Relaxed structures from a DFT study of these cases:
- Zr in place of one Al atom in the top plane of the Al/Ir-terminated IrAl(110) surface
- Zr in place of one Al atom 2.2 Å below the Al/Ir-terminated IrAl(110) surface
- Zr in place of one Al atom 4.4 Å below the Al/Ir-terminated IrAl(110) surface

They can include metastable forms, forms that only their symmetry keeps from distorting, and reference structures, such as a clean host or a free molecule. Many lattices were held, and may come from another functional. Learned potentials proposed many of the starting structures, and made any amorphous part.

A slab (23 Al, 24 Ir and 1 Zr atoms), relaxed in rev-vdW-DF2 with the first 16 atoms held:
48
Lattice="7.3646 0 0 -2.4549 6.9434 0 0 0 24.1" pbc="T T F"
Al 3.682 0 5.5
Ir 6.137 0.868 5.5
Al 1.227 1.736 5.5
Ir 3.682 2.604 5.5
Al -1.227 3.472 5.5
Ir 1.227 4.34 5.5
Al 3.682 5.207 5.5
Ir -1.227 6.075 5.5
Al 0 0 7.626
Ir 2.455 0.868 7.626
Al 4.91 1.736 7.626
Ir 0 2.604 7.626
Al 2.455 3.472 7.626
Ir 4.91 4.34 7.626
Al 0 5.207 7.626
Ir 2.455 6.075 7.626
Al 3.682 0 9.74
Al 1.229 1.739 9.737
Ir 3.682 2.604 9.75
Al -1.228 3.472 9.74
Ir 1.228 4.34 9.75
Al 3.681 5.205 9.736
Ir 6.14 0.866 9.754
Ir -1.23 6.077 9.754
Al 0.001 0.001 11.896
Ir 2.459 0.881 11.858
Al 4.915 1.734 11.887
Ir 0.01 2.612 11.858
Al 2.455 3.473 11.918
Ir 4.901 4.333 11.858
Al -0.004 5.212 11.887
Ir 2.451 6.065 11.858
Ir 6.139 0.868 13.939
Ir -1.228 6.078 13.939
Al 3.683 0.001 13.998
Ir 3.686 2.603 13.994
Al -1.227 3.473 13.998
Ir 1.225 4.343 13.994
Al 1.226 1.734 14.071
Al 3.685 5.212 14.071
Ir 2.488 0.792 16.041
Ir -0.084 2.61 16.041
Ir 4.994 4.337 16.041
Ir 2.422 6.155 16.04
Al 0 0.002 16.26
Al 4.905 1.741 16.381
Zr 2.456 3.474 16.437
Al 0.005 5.205 16.381

A slab (23 Al, 24 Ir and 1 Zr atoms), relaxed in rev-vdW-DF2 with the first 16 atoms held:
48
Lattice="7.3646 0 0 -2.4549 6.9434 0 0 0 24.1" pbc="T T F"
Al 3.682 0 5.5
Ir 6.137 0.868 5.5
Al 1.227 1.736 5.5
Ir 3.682 2.604 5.5
Al -1.227 3.472 5.5
Ir 1.227 4.34 5.5
Al 3.682 5.207 5.5
Ir -1.227 6.075 5.5
Al 0 0 7.626
Ir 2.455 0.868 7.626
Al 4.91 1.736 7.626
Ir 0 2.604 7.626
Al 2.455 3.472 7.626
Ir 4.91 4.34 7.626
Al 0 5.207 7.626
Ir 2.455 6.075 7.626
Al 1.239 1.727 9.729
Al -1.228 3.471 9.739
Al 3.671 5.215 9.729
Al 1.227 6.943 9.749
Ir 6.136 0.869 9.752
Ir 3.684 2.603 9.752
Ir 1.226 4.34 9.753
Ir -1.226 6.074 9.753
Ir 0.024 2.586 11.833
Ir 4.886 4.356 11.833
Al 0 -0.001 11.897
Ir 2.456 0.867 11.868
Al 4.907 1.731 11.914
Al 2.455 3.471 11.897
Al 0.003 5.211 11.914
Ir 2.455 6.075 11.867
Ir 6.134 0.798 13.989
Ir 3.62 2.576 13.989
Ir 1.291 4.365 13.989
Ir -1.222 6.143 13.989
Al 1.201 1.755 14.11
Al 3.711 5.187 14.111
Al 1.229 6.942 14.088
Zr -1.227 3.471 14.159
Ir 2.455 0.868 16.097
Ir 2.458 6.073 16.098
Ir 0.058 2.562 16.223
Ir 4.854 4.379 16.225
Al 4.905 1.726 16.387
Al 2.456 3.47 16.404
Al 0.007 5.215 16.387
Al -2.454 6.942 16.405

A slab (23 Al, 24 Ir and 1 Zr atoms), relaxed in rev-vdW-DF2 with the first 16 atoms held:
48
Lattice="7.3646 0 0 -2.4549 6.9434 0 0 0 24.1" pbc="T T F"
Al 3.682 0 5.5
Ir 6.137 0.868 5.5
Al 1.227 1.736 5.5
Ir 3.682 2.604 5.5
Al -1.227 3.472 5.5
Ir 1.227 4.34 5.5
Al 3.682 5.207 5.5
Ir -1.227 6.075 5.5
Al 0 0 7.626
Ir 2.455 0.868 7.626
Al 4.91 1.736 7.626
Ir 0 2.604 7.626
Al 2.455 3.472 7.626
Ir 4.91 4.34 7.626
Al 0 5.207 7.626
Ir 2.455 6.075 7.626
Al 3.683 0.001 9.747
Ir 6.112 0.887 9.728
Al 1.235 1.747 9.75
Al -1.227 3.473 9.747
Al 3.676 5.198 9.75
Ir -1.201 6.058 9.728
Ir 3.682 2.605 9.77
Ir 1.229 4.34 9.77
Ir 2.517 0.893 11.909
Al 4.925 1.728 11.949
Ir 0.003 2.67 11.908
Al 2.456 3.473 11.943
Ir 4.909 4.276 11.908
Al -0.012 5.219 11.949
Ir 2.395 6.054 11.908
Zr 0.001 0.001 11.967
Ir 3.684 2.608 14.019
Ir 1.231 4.342 14.019
Al 3.685 0.003 14.135
Ir 6.102 0.898 14.103
Al 1.238 1.751 14.142
Al -1.225 3.475 14.135
Al 3.676 5.199 14.143
Ir -1.187 6.052 14.103
Ir 2.464 0.873 16.133
Ir 0.001 2.614 16.133
Ir 4.916 4.339 16.134
Ir 2.453 6.081 16.134
Al 0.004 0.005 16.406
Al 4.893 1.755 16.441
Al 2.458 3.476 16.38
Al 0.024 5.197 16.441
